Relaxed surfaces of Ga2BiTe (P4/mmm)

Miller indices refer to the conventional cell with roughly a = 4.1 Å, c = 5.8 Å. A slab's termination, or an adsorbate's site, needn't be the most stable one. Unless it was free, the lattice is the bulk crystal's, which may come from another functional.

A (104) slab (16 Bi, 32 Ga and 16 Te atoms), relaxed in PBEsol with the first 20 atoms held:
64
Lattice="4.1418 0 0 0 35.1275 0 0 0 25.4628" pbc="T T F"
Ga 0 5.843 11.356
Bi 0 14.625 11.356
Ga 0 23.407 11.356
Bi 0 32.189 11.356
Te 2.071 3.89 12.044
Ga 2.071 12.672 12.044
Te 2.071 21.454 12.044
Ga 2.071 30.236 12.044
Ga 0 1.937 12.731
Bi 0 10.719 12.731
Ga 0 19.501 12.731
Bi 0 28.282 12.731
Ga 2.071 8.765 13.419
Te 2.071 17.547 13.419
Ga 2.071 26.329 13.419
Te 2.071 35.111 13.419
Bi 0 6.812 14.107
Ga 0 15.594 14.107
Bi 0 24.376 14.107
Ga 0 33.158 14.107
Bi 0 25.492 7.042
Te 2.071 32.761 7.534
Ga 0 34.64 7.488
Te 2.071 15.11 7.616
Bi 0 4.281 7.797
Ga 2.071 24.21 8.347
Bi 0 22.243 8.545
Ga 2.071 5.878 8.597
Ga 0 13.633 8.701
Ga 0 30.96 8.727
Te 2.071 11.356 8.762
Te 2.071 29.002 9.31
Ga 0 27.033 9.378
Ga 2.071 3.002 9.479
Ga 2.071 20.298 9.457
Bi 0 0.961 9.982
Ga 0 10.089 10.041
Ga 2.071 16.3 10.037
Bi 0 18.383 10.05
Ga 2.071 33.908 10.194
Te 2.071 7.8 10.395
Te 2.071 25.441 10.773
Te 2.071 13.614 14.688
Ga 2.071 22.267 14.697
Te 2.071 31.293 15.133
Bi 0 3.082 15.397
Ga 2.071 5.156 15.369
Ga 0 29.158 15.354
Bi 0 20.309 15.608
Ga 2.071 1.05 15.917
Ga 0 11.827 16.001
Ga 2.071 18.254 16.025
Te 2.071 9.933 16.139
Ga 0 25.884 16.618
Ga 0 7.782 16.757
Ga 0 22.864 16.824
Te 2.071 27.873 16.773
Ga 2.071 33.315 16.878
Ga 2.071 14.603 17.198
Bi 0 16.574 17.222
Bi 0 34.954 17.613
Te 2.071 6.33 17.829
Te 2.071 24.111 18.067
Bi 0 13.233 18.416
